Relaxed point defects in BaCdAl4O8 (P-31m)

Each is one defect in a periodic cell, named by the atoms that it adds and removes. Nearby atoms may have rearranged, and its site needn't be the most stable one. Unless it was free, the lattice is the bulk crystal's, which may come from another functional.

Ba in place of one O atom (Al32Ba9Cd8O63, charge -1, atomic moments summing to 0.6 μB), loosely relaxed in r2SCAN:
112
Lattice="-5.2252 -9.0504 0 -10.4505 0 0 0 0 -14.7909" pbc="T T T"
Al -7.93 -1.457 -13.576
Al -13.255 -7.624 -13.331
Al -8.008 -7.461 -13.159
Al -5.311 -3.027 -13.192
Al -10.636 -6.026 -13.101
Al -5.308 -5.993 -13.127
Al -10.514 -2.976 -13.086
Al -2.72 -1.543 -13.143
O -6.297 -1.642 -12.902
O -8.619 -9.032 -12.709
O -11.613 -7.41 -12.695
O -3.61 -6.12 -12.688
O -8.808 -2.75 -12.653
O -6.393 -7.245 -12.636
O -8.949 -6.088 -12.597
O -11.294 -4.482 -12.578
O -6.087 -4.492 -12.61
O -3.648 -2.942 -12.626
O -1.076 -1.645 -12.637
Cd -5.435 -8.861 -11.344
Cd -13.073 -4.567 -11.132
Cd -7.832 -4.563 -11.128
Ba -7.784 -0.494 -11.063
Cd -10.036 -8.987 -11.006
O -6.999 -9.047 -9.612
O -9.327 -7.355 -9.567
O -12.035 -6.173 -9.573
O -6.773 -6.093 -9.615
O -9.564 -4.531 -9.604
O -4.356 -4.513 -9.616
O -12.001 -2.973 -9.596
O -6.822 -2.838 -9.554
O -4.107 -1.672 -9.585
O -14.575 -7.41 -9.423
O -9.346 -1.674 -9.285
Al -7.669 -7.515 -9.104
Al -10.35 -6.03 -9.108
Al -5.099 -6.011 -9.071
Al -5.117 -3.003 -9.117
Al -2.445 -1.54 -9.117
Al -10.346 -3.064 -9.02
Al -12.971 -7.42 -8.756
O -7.156 -0.024 -8.694
Al -7.746 -1.676 -8.589
Ba -15.593 -9.031 -7.365
O -7.681 -7.563 -7.351
O -10.351 -6.092 -7.356
O -5.117 -2.95 -7.366
O -2.46 -1.48 -7.361
Ba -10.185 -9.038 -7.345
O -5.205 -5.94 -7.319
Ba -7.765 -4.663 -7.336
Ba -12.997 -4.442 -7.333
O -10.434 -3.165 -7.273
O -13.087 -7.117 -7.092
O -7.835 -2.035 -6.971
Al -7.755 -7.547 -5.606
Al -10.426 -6.054 -5.612
Al -5.173 -5.991 -5.571
Al -5.202 -2.986 -5.623
Al -2.539 -1.51 -5.618
Al -10.405 -3.052 -5.531
Al -13.031 -7.48 -5.422
Al -7.8 -1.574 -5.334
O -13.774 -9.047 -5.105
O -11.313 -7.461 -5.06
O -6.092 -7.419 -5.103
O -8.726 -6.16 -5.139
O -11.19 -4.566 -5.082
O -5.978 -4.487 -5.137
O -3.501 -2.899 -5.142
O -11.327 -1.615 -5.105
O -6.065 -1.565 -5.053
O -3.285 0 -5.118
O -3.567 -6.12 -4.894
O -8.83 -2.893 -4.785
Cd -10.4 -9.038 -3.703
Cd -5.282 -9.047 -3.726
Cd -7.858 -4.603 -3.709
Cd -2.614 -4.467 -3.698
O -6.886 -2.918 -2.557
O -12.388 -9.045 -2.437
O -4.404 -7.464 -2.36
O -12.178 -6.124 -2.394
O -9.63 -1.57 -2.353
O -7.169 -9.039 -2.321
O -9.599 -7.414 -2.328
O -6.968 -6.137 -2.316
O -9.727 -4.513 -2.263
O -4.495 -4.549 -2.342
O -1.727 -2.906 -2.297
O -4.352 -1.608 -2.328
Al -7.892 -1.555 -2.088
Al -13.146 -7.529 -1.962
Al -5.273 -3.039 -1.882
Al -7.923 -7.529 -1.84
Al -10.53 -6.012 -1.814
Al -5.276 -6.035 -1.833
Al -10.491 -2.999 -1.793
Al -2.682 -1.508 -1.826
O -7.833 -1.834 -0.412
O -13.166 -7.426 -0.25
Ba -10.554 -9.014 -0.068
Ba -5.407 -9.02 -0.081
O -7.984 -7.504 -0.106
O -5.325 -6.051 -0.09
O -10.565 -6.008 -0.068
Ba -7.915 -4.55 -0.07
Ba -2.69 -4.537 -0.069
O -5.245 -3.134 -0.145
O -10.514 -2.991 -0.05
O -2.715 -1.503 -0.094

Cd in place of one O atom (Al32Ba8Cd9O63, charge +2), loosely relaxed in r2SCAN:
112
Lattice="-5.2252 -9.0504 0 -10.4505 0 0 0 0 -14.7909" pbc="T T T"
O -7.678 -7.488 -14.76
O -13.194 -7.426 -14.753
O -5.264 -3.185 -14.756
Cd -5.223 -6.035 -14.213
Al -10.446 -6.065 -13.058
Al -10.456 -3.018 -13.09
Al -7.818 -1.488 -13.06
Al -2.647 -1.5 -13.06
Al -13.137 -7.51 -12.987
Al -7.78 -7.499 -12.996
Al -5.222 -3.096 -12.99
O -8.585 -9.018 -12.564
O -11.419 -7.446 -12.557
O -11.195 -4.532 -12.599
O -8.774 -2.901 -12.603
O -6.136 -1.64 -12.559
O -0.946 -1.619 -12.602
O -8.759 -6.102 -12.545
O -3.522 -2.942 -12.545
O -8.626 -0.01 -12.542
O -6.122 -7.368 -12.338
O -3.645 -6.15 -12.324
O -5.931 -4.601 -12.327
Al -5.245 -6.044 -11.441
Cd -12.927 -4.468 -11.122
Cd -7.962 -4.426 -11.127
Cd -10.465 -0.158 -11.126
Cd -5.224 0.001 -11.125
O -6.733 -6.197 -9.866
O -4.314 -7.285 -9.838
O -4.582 -4.621 -9.834
O -12.322 -9.022 -9.694
O -9.474 -7.433 -9.701
O -12.115 -6.097 -9.685
O -6.941 -2.926 -9.682
O -4.304 -1.638 -9.698
O -1.823 -0.029 -9.688
O -9.668 -4.518 -9.642
O -12.132 -2.935 -9.645
O -9.53 -1.597 -9.646
Al -13.072 -7.499 -9.227
Al -7.78 -7.545 -9.236
Al -10.428 -6.044 -9.175
Al -5.246 -3.049 -9.225
Al -7.831 -1.49 -9.173
Al -2.623 -1.515 -9.176
Al -10.445 -3.017 -9.139
Al -5.211 -6.031 -8.962
O -13.171 -7.5 -7.471
O -7.734 -7.452 -7.481
O -5.195 -3.121 -7.47
Ba -10.444 -9.049 -7.432
O -10.461 -6.064 -7.429
Ba -13.008 -4.508 -7.377
Ba -7.866 -4.482 -7.377
O -10.446 -3.015 -7.394
O -7.805 -1.505 -7.427
O -2.623 -1.477 -7.43
Ba -10.456 -0.048 -7.378
O -5.225 -6.022 -7.3
Al -13.082 -7.539 -5.698
Al -7.82 -7.516 -5.706
Al -10.45 -6.051 -5.675
Al -5.208 -3.03 -5.696
Al -7.815 -1.499 -5.672
Al -2.622 -1.49 -5.676
Al -5.221 -6.027 -5.558
Al -10.447 -3.014 -5.64
O -8.614 -9.018 -5.222
O -11.384 -7.473 -5.213
O -8.756 -6.109 -5.205
O -11.207 -4.534 -5.172
O -8.75 -2.914 -5.171
O -3.52 -2.924 -5.199
O -6.115 -1.593 -5.213
O -0.93 -1.593 -5.173
O -8.609 -0.002 -5.198
O -6.151 -7.457 -5.134
O -13.969 -6.122 -5.132
O -5.991 -4.507 -5.129
Cd -10.449 -9.047 -3.723
Cd -13.037 -4.515 -3.733
Cd -7.856 -4.507 -3.733
Cd -10.455 -0.022 -3.733
O -14.743 -7.471 -2.341
O -6.937 -6.123 -2.345
O -9.696 -4.541 -2.281
O -4.448 -4.505 -2.343
O -1.701 -2.909 -2.283
O -9.513 -1.602 -2.281
O -12.282 -9.011 -2.215
O -9.504 -7.485 -2.22
O -12.14 -6.111 -2.24
O -6.929 -2.93 -2.241
O -4.348 -1.602 -2.218
O -1.838 -0.009 -2.244
Al -5.226 -6.032 -1.993
Al -10.443 -6.063 -1.779
Al -10.454 -3.018 -1.833
Al -7.82 -1.486 -1.78
Al -2.645 -1.501 -1.781
Al -13.083 -7.511 -1.735
Al -7.804 -7.541 -1.742
Al -5.244 -3.047 -1.739
Ba -7.972 -4.459 -0.063
Ba -12.941 -4.444 -0.062
O -10.462 -3.021 -0.06
Ba -10.444 -0.147 -0.059
Ba -10.452 -9.049 -0.002
O -10.421 -6.066 -0.02
O -7.835 -1.469 -0.021
O -2.659 -1.519 -0.022

Cd in place of one O atom (Al32Ba8Cd9O63, charge +4), loosely relaxed in r2SCAN:
112
Lattice="-5.2252 -9.0504 0 -10.4505 0 0 0 0 -14.7909" pbc="T T T"
O -10.452 -6.158 -14.789
Ba -12.861 -4.484 -14.789
O -2.707 -1.512 -14.788
O -7.282 -7.313 -14.733
Cd -5.241 -6.121 -14.631
Al -13.191 -7.54 -13.049
Al -7.695 -7.512 -12.962
Al -10.444 -6.143 -13.031
Al -5.21 -3.301 -12.996
Al -10.451 -3.083 -13.011
Al -7.782 -1.552 -13.037
Al -2.676 -1.535 -13.035
O -11.461 -7.545 -12.669
O -6.076 -1.796 -12.669
O -8.572 -9.009 -12.612
O -8.747 -6.167 -12.555
O -11.18 -4.608 -12.559
O -3.526 -3.011 -12.592
O -8.765 -2.938 -12.56
O -0.978 -1.694 -12.568
O -8.609 -0.057 -12.584
O -3.565 -6.094 -12.469
O -6.025 -7.513 -12.366
O -5.929 -4.764 -12.309
Al -5.108 -6.204 -11.607
Cd -10.429 -9.018 -11.108
Cd -7.899 -4.465 -11.077
Cd -12.934 -4.42 -11.077
Cd -10.488 -0.223 -11.114
O -4.305 -7.106 -10.004
O -6.804 -6.103 -9.755
O -12.335 -8.942 -9.731
O -12.079 -6.033 -9.696
O -4.475 -4.444 -9.708
O -6.912 -2.845 -9.673
O -4.297 -1.51 -9.669
O -7.01 -8.988 -9.601
O -9.447 -7.396 -9.599
O -9.656 -4.459 -9.637
O -1.671 -2.834 -9.636
O -9.514 -1.53 -9.619
Al -13.079 -7.409 -9.272
Al -5.226 -2.924 -9.17
Al -7.806 -1.415 -9.171
Al -7.756 -7.473 -9.087
Al -10.405 -5.983 -9.148
Al -10.434 -2.96 -9.144
Al -2.615 -1.421 -9.135
Al -5.211 -5.887 -9.048
O -13.199 -7.425 -7.509
Ba -10.431 -8.942 -7.404
O -5.224 -6.057 -7.379
O -10.443 -5.987 -7.399
Ba -7.879 -4.388 -7.386
Ba -2.538 -4.394 -7.398
O -10.441 -2.953 -7.398
O -5.203 -3.02 -7.411
O -7.78 -1.416 -7.421
O -2.651 -1.402 -7.385
Ba -10.43 -0.002 -7.4
O -7.653 -7.405 -7.305
Al -13.1 -7.465 -5.73
Al -5.192 -5.854 -5.704
Al -10.447 -2.952 -5.652
Al -5.201 -2.906 -5.651
Al -7.815 -1.409 -5.67
Al -10.468 -5.977 -5.648
Al -2.62 -1.399 -5.634
Al -7.781 -7.387 -5.533
O -13.864 -8.97 -5.205
O -11.413 -7.4 -5.198
O -11.217 -4.453 -5.153
O -8.759 -2.816 -5.161
O -6.127 -1.486 -5.154
O -0.913 -1.517 -5.183
O -8.525 -8.919 -5.077
O -3.555 -6.056 -5.124
O -8.789 -6.016 -5.114
O -5.981 -4.405 -5.126
O -3.521 -2.823 -5.132
O -6.116 -7.057 -4.739
Cd -10.464 -9.013 -3.688
Cd -13.015 -4.471 -3.727
Cd -7.968 -4.407 -3.719
Cd -10.402 -0.21 -3.691
Al -5.419 -6.228 -3.078
O -4.562 -4.765 -2.526
O -4.452 -7.532 -2.405
O -6.965 -6.082 -2.277
O -12.361 -8.997 -2.164
O -12.182 -6.163 -2.215
O -9.749 -4.612 -2.243
O -6.945 -3.004 -2.202
O -1.711 -2.938 -2.237
O -9.495 -1.698 -2.232
O -1.864 -0.052 -2.2
O -9.474 -7.56 -2.113
O -4.398 -1.801 -2.125
Al -13.24 -7.502 -1.803
Al -10.479 -6.145 -1.757
Al -5.262 -3.313 -1.804
Al -10.473 -3.086 -1.788
Al -7.798 -1.531 -1.758
Al -2.693 -1.55 -1.757
Al -7.748 -7.549 -1.705
O -13.654 -7.296 -0.024
Ba -8.064 -4.486 -0.023
O -5.232 -3.813 -0.002
O -10.463 -3.075 -0.003
O -7.771 -1.513 -0.004
Ba -10.463 -0.311 -0.009
Ba -5.242 -0.091 0.001

Cd in place of one O atom (Al32Ba8Cd9O63, charge -2), loosely relaxed in r2SCAN:
112
Lattice="-5.2252 -9.0504 0 -10.4505 0 0 0 0 -14.7909" pbc="T T T"
Ba -10.442 -9.049 -14.782
Ba -15.517 -9.045 -14.671
Al -7.843 -7.532 -13.111
Al -12.951 -7.341 -13.113
Al -10.348 -5.962 -13.102
Al -5.119 -6.04 -13.1
Al -5.068 -3.127 -13.123
Al -10.35 -3.044 -13.125
Al -2.598 -1.523 -13.125
Al -7.638 -1.758 -13.049
O -3.387 -5.809 -12.76
O -8.616 -3.245 -12.784
O -6.198 -7.33 -12.677
O -11.384 -1.707 -12.729
O -5.903 -1.684 -12.669
O -11.225 -7.379 -12.624
O -8.705 -6.118 -12.562
O -5.915 -4.551 -12.578
O -11.151 -4.508 -12.576
O -3.427 -2.957 -12.581
O -3.318 -0.008 -12.557
Cd -8.609 -0.039 -11.642
Cd -5.281 -0.011 -11.164
Cd -13.024 -4.501 -11.103
Cd -7.804 -4.545 -11.108
Cd -5.799 -9.038 -11.019
O -12.356 -9.012 -9.558
O -9.629 -7.446 -9.615
O -12.188 -6.071 -9.571
O -6.984 -6.107 -9.579
O -9.729 -4.531 -9.599
O -4.504 -4.498 -9.6
O -6.971 -2.96 -9.568
O -1.769 -2.934 -9.578
O -4.411 -1.588 -9.606
O -7.334 -9.043 -9.491
O -4.328 -7.35 -9.358
O -9.594 -1.664 -9.26
Al -7.96 -7.485 -9.073
Al -10.503 -6.019 -9.099
Al -5.296 -5.972 -9.055
Al -5.287 -3.018 -9.097
Al -2.736 -1.551 -9.073
Al -7.888 -1.518 -9.101
Al -13.098 -7.485 -9.046
Al -10.536 -3.067 -9.039
Ba -10.504 -9.043 -7.364
Ba -5.264 -9.02 -7.389
Ba -7.901 -4.488 -7.364
Ba -2.679 -4.537 -7.355
O -13.011 -7.514 -7.301
O -7.899 -7.493 -7.331
O -10.47 -6.067 -7.344
O -5.355 -5.921 -7.304
O -10.607 -3.175 -7.294
O -5.234 -3.001 -7.342
O -7.745 -1.485 -7.331
O -2.679 -1.541 -7.332
Al -13.077 -7.534 -5.57
Al -7.861 -7.526 -5.592
Al -10.472 -6.044 -5.596
Al -5.272 -6.011 -5.574
Al -10.496 -3.038 -5.573
Al -5.245 -3 -5.597
Al -7.846 -1.497 -5.599
Al -2.634 -1.51 -5.594
O -13.846 -9.046 -5.106
O -8.614 -9.044 -5.115
O -11.389 -7.454 -5.074
O -6.176 -7.441 -5.095
O -8.783 -6.113 -5.098
O -3.575 -6.123 -5.109
O -11.229 -4.552 -5.056
O -6.011 -4.493 -5.071
O -8.792 -2.911 -5.135
O -3.557 -2.924 -5.098
O -6.163 -1.592 -5.079
O -0.946 -1.6 -5.105
Cd -13.048 -4.521 -3.694
Cd -7.823 -4.523 -3.694
Cd -10.434 -0.006 -3.681
Cd -5.202 -0.005 -3.684
O -14.67 -7.471 -2.312
O -9.482 -7.442 -2.313
O -6.851 -6.169 -2.313
O -12.065 -6.12 -2.334
O -4.419 -4.565 -2.335
O -9.638 -4.509 -2.327
O -12.074 -2.89 -2.322
O -6.852 -2.943 -2.296
O -9.444 -1.594 -2.295
O -4.26 -1.63 -2.321
O -7.016 -0.012 -2.266
O -1.806 -0.005 -2.297
Al -7.799 -7.562 -1.798
Al -12.986 -7.529 -1.817
Al -5.161 -6.076 -1.807
Al -10.387 -6.018 -1.811
Al -5.162 -3.055 -1.816
Al -10.386 -2.995 -1.815
Al -7.767 -1.531 -1.773
Al -2.577 -1.501 -1.804
O -7.89 -7.559 -0.065
O -12.907 -7.45 -0.087
O -5.166 -6.088 -0.074
O -10.356 -5.961 -0.068
Ba -7.715 -4.628 -0.068
Ba -12.94 -4.459 -0.078
O -5.113 -3.146 -0.081
O -10.4 -3.018 -0.089
O -2.677 -1.497 -0.075
O -7.712 -1.565 -0.031

Cd in place of one O atom (Al32Ba8Cd9O63, charge -4), relaxed in r2SCAN:
112
Lattice="-5.2252 -9.0504 0 -10.4505 0 0 0 0 -14.7909" pbc="T T T"
Ba -5.258 -0.007 -14.756
Ba -15.474 -9.049 -14.677
Al -12.922 -7.378 -13.167
Al -10.297 -5.852 -13.197
Al -5.08 -3.192 -13.183
Al -7.715 -1.661 -13.156
Al -7.861 -7.541 -13.093
Al -5.149 -6.097 -13.128
Al -10.38 -2.954 -13.131
Al -2.642 -1.507 -13.093
O -11.181 -7.267 -12.927
O -5.976 -1.785 -12.889
O -3.423 -5.863 -12.823
O -8.655 -3.183 -12.817
O -6.188 -7.416 -12.661
O -0.97 -1.638 -12.662
O -8.594 -9.048 -12.58
O -8.667 -6.06 -12.608
O -5.931 -4.61 -12.614
O -11.156 -4.443 -12.619
O -3.447 -2.986 -12.603
Cd -13.451 -9.031 -11.497
Cd -10.777 -9.039 -11.119
Cd -13.042 -4.584 -11.122
Cd -7.813 -4.474 -11.124
Cd -0.257 -0.011 -11.037
O -9.563 -7.454 -9.592
O -7.002 -6.079 -9.594
O -9.74 -4.564 -9.597
O -4.517 -4.491 -9.601
O -1.778 -2.977 -9.594
O -4.344 -1.6 -9.598
O -1.967 -0.007 -9.591
O -12.197 -6.058 -9.532
O -6.977 -2.993 -9.537
O -4.448 -7.359 -9.276
O -9.672 -1.701 -9.292
Al -13.152 -7.531 -9.108
Al -7.889 -7.525 -9.12
Al -10.499 -6.069 -9.103
Al -5.278 -2.984 -9.107
Al -7.933 -1.54 -9.081
Al -2.672 -1.535 -9.12
Al -5.338 -5.935 -9.024
Al -10.565 -3.121 -9.025
O -7.099 -0.015 -8.882
Ba -10.388 -9.048 -7.361
O -7.825 -7.56 -7.361
Ba -2.704 -4.565 -7.388
Ba -7.931 -4.501 -7.384
O -2.61 -1.495 -7.362
Ba -10.438 -0.006 -7.408
O -13.188 -7.267 -7.287
O -10.436 -6.111 -7.344
O -5.417 -5.802 -7.277
O -10.644 -3.242 -7.279
O -5.218 -2.939 -7.348
O -7.99 -1.801 -7.276
Al -13.114 -7.506 -5.594
Al -7.835 -7.539 -5.624
Al -10.485 -6.073 -5.61
Al -5.275 -5.976 -5.563
Al -10.502 -3.076 -5.563
Al -5.261 -2.98 -5.615
Al -7.893 -1.55 -5.584
Al -2.613 -1.516 -5.625
O -8.624 -0.001 -5.152
O -11.416 -7.474 -5.095
O -6.166 -7.421 -5.098
O -8.792 -6.155 -5.116
O -11.24 -4.591 -5.052
O -3.569 -2.9 -5.117
O -6.192 -1.579 -5.098
O -0.943 -1.631 -5.099
O -3.342 -0.002 -5.098
O -3.607 -6.116 -5.032
O -6.013 -4.462 -5.048
O -8.837 -2.939 -5.021
Cd -7.834 -4.548 -3.712
Cd -2.61 -4.502 -3.714
Cd -5.193 -0.001 -3.704
Cd -0.015 0.001 -3.71
O -14.689 -7.475 -2.364
O -12.06 -6.111 -2.375
O -4.434 -4.598 -2.38
O -9.661 -4.447 -2.389
O -6.835 -2.935 -2.372
O -9.463 -1.57 -2.362
O -7.068 -9.048 -2.293
O -9.496 -7.411 -2.334
O -6.877 -6.169 -2.327
O -12.101 -2.877 -2.326
O -4.269 -1.637 -2.336
O -7.031 0 -2.343
Al -12.998 -7.52 -1.883
Al -10.383 -5.965 -1.868
Al -5.159 -3.08 -1.862
Al -7.774 -1.528 -1.878
Al -7.826 -7.552 -1.782
Al -5.182 -6.095 -1.831
Al -10.406 -2.952 -1.832
Al -2.6 -1.494 -1.782
O -12.977 -7.427 -0.166
O -10.281 -5.753 -0.157
O -7.755 -1.62 -0.159
O -7.925 -7.541 -0.057
O -5.237 -6.158 -0.102
Ba -7.704 -4.564 -0.074
Ba -12.934 -4.478 -0.077
O -5.065 -3.275 -0.147
O -10.463 -2.885 -0.103
O -2.705 -1.506 -0.057

Cd in place of one O atom (Al32Ba8Cd9O63, charge +3, atomic moments summing to 0.7 μB), loosely relaxed in r2SCAN:
112
Lattice="-5.2252 -9.0504 0 -10.4505 0 0 0 0 -14.7909" pbc="T T T"
Ba -12.887 -4.511 -14.782
Ba -5.242 -0.088 -14.785
O -7.533 -7.452 -14.733
Cd -5.228 -6.087 -14.687
Al -13.127 -7.579 -13.064
Al -7.743 -7.54 -12.964
Al -10.437 -6.133 -13.031
Al -5.203 -3.253 -13
Al -10.447 -3.082 -13.025
Al -7.786 -1.559 -13.038
Al -2.663 -1.544 -13.038
O -8.581 -9.047 -12.559
O -11.409 -7.551 -12.628
O -11.18 -4.602 -12.558
O -8.76 -2.952 -12.56
O -3.514 -3.008 -12.57
O -6.087 -1.765 -12.623
O -11.413 -1.688 -12.571
O -8.602 -0.066 -12.562
O -8.748 -6.162 -12.529
O -13.954 -6.136 -12.469
O -6.076 -7.516 -12.345
O -5.879 -4.725 -12.268
Al -5.078 -6.219 -11.687
Cd -10.432 -9.034 -11.111
Cd -7.882 -4.474 -11.081
Cd -12.939 -4.424 -11.081
Cd -10.495 -0.212 -11.116
O -4.318 -7.096 -10.016
O -12.343 -8.939 -9.728
O -6.841 -6.074 -9.694
O -12.082 -6.03 -9.693
O -4.452 -4.431 -9.666
O -6.911 -2.841 -9.665
O -4.295 -1.503 -9.653
O -7.009 -8.979 -9.58
O -9.452 -7.401 -9.575
O -9.658 -4.457 -9.638
O -1.671 -2.827 -9.635
O -9.517 -1.527 -9.62
Al -13.089 -7.404 -9.287
Al -5.225 -2.918 -9.163
Al -7.81 -1.412 -9.173
Al -7.763 -7.468 -9.062
Al -10.407 -5.98 -9.148
Al -5.221 -5.879 -9.056
Al -10.435 -2.958 -9.145
Al -2.613 -1.417 -9.129
O -13.207 -7.426 -7.523
Ba -15.659 -9.048 -7.408
Ba -10.434 -8.943 -7.402
O -5.226 -6.055 -7.379
O -10.445 -5.976 -7.398
Ba -7.87 -4.392 -7.387
Ba -2.551 -4.395 -7.405
O -5.206 -2.997 -7.408
O -10.442 -2.95 -7.398
O -7.79 -1.415 -7.423
O -2.647 -1.406 -7.379
O -7.655 -7.414 -7.281
Al -13.101 -7.46 -5.745
Al -5.194 -5.852 -5.696
Al -10.447 -2.953 -5.651
Al -5.206 -2.902 -5.652
Al -7.82 -1.407 -5.673
Al -10.47 -5.975 -5.648
Al -2.62 -1.401 -5.628
Al -7.777 -7.388 -5.511
O -13.87 -8.964 -5.221
O -11.414 -7.402 -5.219
O -3.539 -6.036 -5.16
O -11.219 -4.451 -5.154
O -6 -4.398 -5.157
O -8.762 -2.813 -5.16
O -6.132 -1.483 -5.164
O -0.912 -1.517 -5.183
O -8.524 -8.922 -5.072
O -8.792 -6.016 -5.114
O -3.524 -2.825 -5.135
O -6.107 -7.057 -4.728
Cd -10.468 -9.031 -3.685
Cd -13.028 -4.48 -3.719
Cd -7.96 -4.415 -3.716
Cd -10.399 -0.204 -3.685
Al -5.429 -6.239 -3.009
O -4.605 -4.728 -2.548
O -4.394 -7.533 -2.428
O -12.176 -6.16 -2.25
O -7.016 -6.128 -2.29
O -12.341 -9.04 -2.221
O -9.522 -7.565 -2.152
O -9.744 -4.605 -2.244
O -6.953 -3.003 -2.223
O -1.713 -2.952 -2.24
O -4.384 -1.769 -2.172
O -9.506 -1.692 -2.229
O -1.868 -0.062 -2.224
Al -13.181 -7.535 -1.806
Al -10.483 -6.135 -1.76
Al -5.264 -3.261 -1.795
Al -10.476 -3.084 -1.776
Al -2.686 -1.558 -1.757
Al -7.807 -1.541 -1.756
Al -7.808 -7.587 -1.701
O -13.394 -7.432 -0.034
O -10.454 -6.135 0
Ba -8.028 -4.515 -0.023
O -5.231 -3.582 -0.001
O -10.466 -3.076 -0.005
O -7.78 -1.531 -0.004
O -2.701 -1.531 0.001
Ba -10.459 -0.247 -0.007

Cd in place of one O atom (Al32Ba8Cd9O63, charge -1, atomic moments summing to 0.5 μB), loosely relaxed in r2SCAN:
112
Lattice="-5.2252 -9.0504 0 -10.4505 0 0 0 0 -14.7909" pbc="T T T"
Ba -10.387 -0.002 -14.75
Al -7.858 -7.513 -13.138
Al -12.93 -7.423 -13.109
Al -10.379 -5.983 -13.092
Al -5.145 -6.002 -13.117
Al -10.366 -3.053 -13.11
Al -5.107 -3.083 -13.104
Al -7.651 -1.665 -13.091
Al -2.599 -1.535 -13.125
O -6.202 -7.313 -12.736
O -13.869 -5.951 -12.699
O -8.636 -3.118 -12.706
O -11.385 -1.709 -12.724
O -11.234 -7.418 -12.598
O -8.721 -6.099 -12.58
O -11.169 -4.521 -12.567
O -5.931 -4.525 -12.572
O -3.449 -2.966 -12.587
O -5.947 -1.641 -12.623
O -3.297 -0.002 -12.559
Cd -8.719 -0.04 -11.553
Cd -5.932 -8.977 -11.067
Cd -7.807 -4.55 -11.102
Cd -13.034 -4.512 -11.097
Cd -5.211 -0.005 -11.123
O -12.354 -9.042 -9.6
O -9.612 -7.443 -9.607
O -12.165 -6.085 -9.589
O -6.955 -6.124 -9.591
O -9.701 -4.532 -9.616
O -4.476 -4.512 -9.615
O -6.942 -2.962 -9.588
O -1.732 -2.929 -9.588
O -4.385 -1.605 -9.609
O -7.336 -9.048 -9.443
O -4.279 -7.363 -9.397
O -9.513 -1.674 -9.39
Al -10.485 -6.01 -9.104
Al -5.261 -5.994 -9.074
Al -10.487 -3.05 -9.076
Al -5.262 -3.035 -9.103
Al -2.718 -1.569 -9.055
Al -7.835 -1.541 -9.052
Al -13.057 -7.5 -9.042
Al -7.947 -7.478 -9.049
Ba -5.238 -9.048 -7.409
O -12.971 -7.546 -7.306
O -7.899 -7.476 -7.314
O -10.458 -6.031 -7.35
O -5.315 -5.951 -7.323
Ba -7.872 -4.505 -7.349
Ba -2.645 -4.536 -7.35
O -10.534 -3.095 -7.324
O -5.229 -3.015 -7.35
O -2.672 -1.569 -7.318
O -7.749 -1.495 -7.311
Ba -5.242 0.001 -7.347
Al -13.056 -7.541 -5.572
Al -7.848 -7.526 -5.577
Al -10.457 -6.033 -5.6
Al -5.251 -6.022 -5.589
Al -10.474 -3.025 -5.59
Al -5.231 -3.015 -5.601
Al -7.831 -1.503 -5.576
Al -2.624 -1.519 -5.58
O -13.828 -9.048 -5.096
O -8.601 -9.048 -5.108
O -11.368 -7.446 -5.077
O -6.159 -7.447 -5.1
O -8.774 -6.111 -5.089
O -3.554 -6.129 -5.119
O -11.224 -4.536 -5.085
O -6.002 -4.51 -5.086
O -8.778 -2.915 -5.118
O -3.548 -2.933 -5.088
O -6.144 -1.602 -5.08
O -0.933 -1.6 -5.103
Cd -13.046 -4.527 -3.697
Cd -7.824 -4.521 -3.694
Cd -10.435 -0.004 -3.693
Cd -5.208 -0.004 -3.691
O -14.702 -7.465 -2.298
O -9.503 -7.442 -2.318
O -12.1 -6.124 -2.3
O -6.868 -6.15 -2.304
O -9.653 -4.524 -2.313
O -4.427 -4.54 -2.326
O -12.091 -2.906 -2.298
O -6.871 -2.937 -2.288
O -9.475 -1.594 -2.283
O -4.272 -1.613 -2.311
O -7.035 -0.008 -2.276
O -1.815 -0.001 -2.294
Al -7.818 -7.55 -1.819
Al -13.018 -7.541 -1.804
Al -10.413 -6.027 -1.802
Al -5.177 -6.049 -1.815
Al -10.4 -3.01 -1.806
Al -5.18 -3.036 -1.808
Al -7.791 -1.522 -1.789
Al -2.586 -1.503 -1.81
O -7.908 -7.553 -0.084
O -12.977 -7.524 -0.061
O -10.413 -5.999 -0.055
O -5.152 -6.025 -0.08
Ba -7.758 -4.586 -0.059
Ba -12.982 -4.483 -0.062
O -5.153 -3.079 -0.063
O -10.38 -3.044 -0.073
O -2.661 -1.494 -0.074
O -7.746 -1.539 -0.045
Ba -5.197 -0.003 -0.035
